Relaxed crystal structures

Li2TiTeO6 (Pnn2), relaxed in r2SCAN:
{"group": "Pnn2", "cell": {"a": 5.068, "b": 4.896, "c": 8.421}, "sites": [["Li", "2a", 0, 0, 0.35], ["Li", "2b", 0, 0.5, 0.2201], ["Te", "2a", 0, 0, 0.9379], ["Ti", "2b", 0, 0.5, 0.6331], ["O", "4c", 0.3191, 0.2016, -0.0503], ["O", "4c", 0.8251, 0.2049, 0.1058], ["O", "4c", 0.3525, 0.2578, 0.2809]]}

Li2NiAl2O5 (Cm), relaxed in r2SCAN:
{"group": "Cm", "cell": {"a": 9.678, "b": 2.815, "c": 7.006, "beta": 121.47}, "sites": [["Ni", "2a", 0.997, 0, 0.983], ["Li", "2a", 0.3946, 0, 0.578], ["Li", "2a", 0.7932, 0, 0.2029], ["Al", "2a", 0.196, 0, 0.7955], ["Al", "2a", 0.5903, 0, 0.3831], ["O", "2a", 0.1813, 0, 0.3025], ["O", "2a", 0.6059, 0, 0.8777], ["O", "2a", 0.0126, 0, 0.4894], ["O", "2a", 0.3959, 0, 0.0845], ["O", "2a", 0.776, 0, 0.6919]]}

Li2NiAl2O5 (Cm), relaxed in r2SCAN:
{"group": "Cm", "cell": {"a": 9.03, "b": 3.958, "c": 6.204, "beta": 133.18}, "sites": [["Ni", "2a", 0.003, 0, 0.018], ["Al", "2a", 0.6126, 0, 0.8067], ["Al", "2a", 0.8061, 0, 0.4129], ["Li", "2a", 0.2002, 0, 0.6008], ["Li", "2a", 0.4143, 0, 0.2147], ["O", "2a", 0.3294, 0, 0.444], ["O", "2a", 0.8733, 0, 0.1808], ["O", "2a", 0.5422, 0, 0.0402], ["O", "2a", 0.0811, 0, 0.7742], ["O", "2a", 0.7108, 0, 0.6157]]}
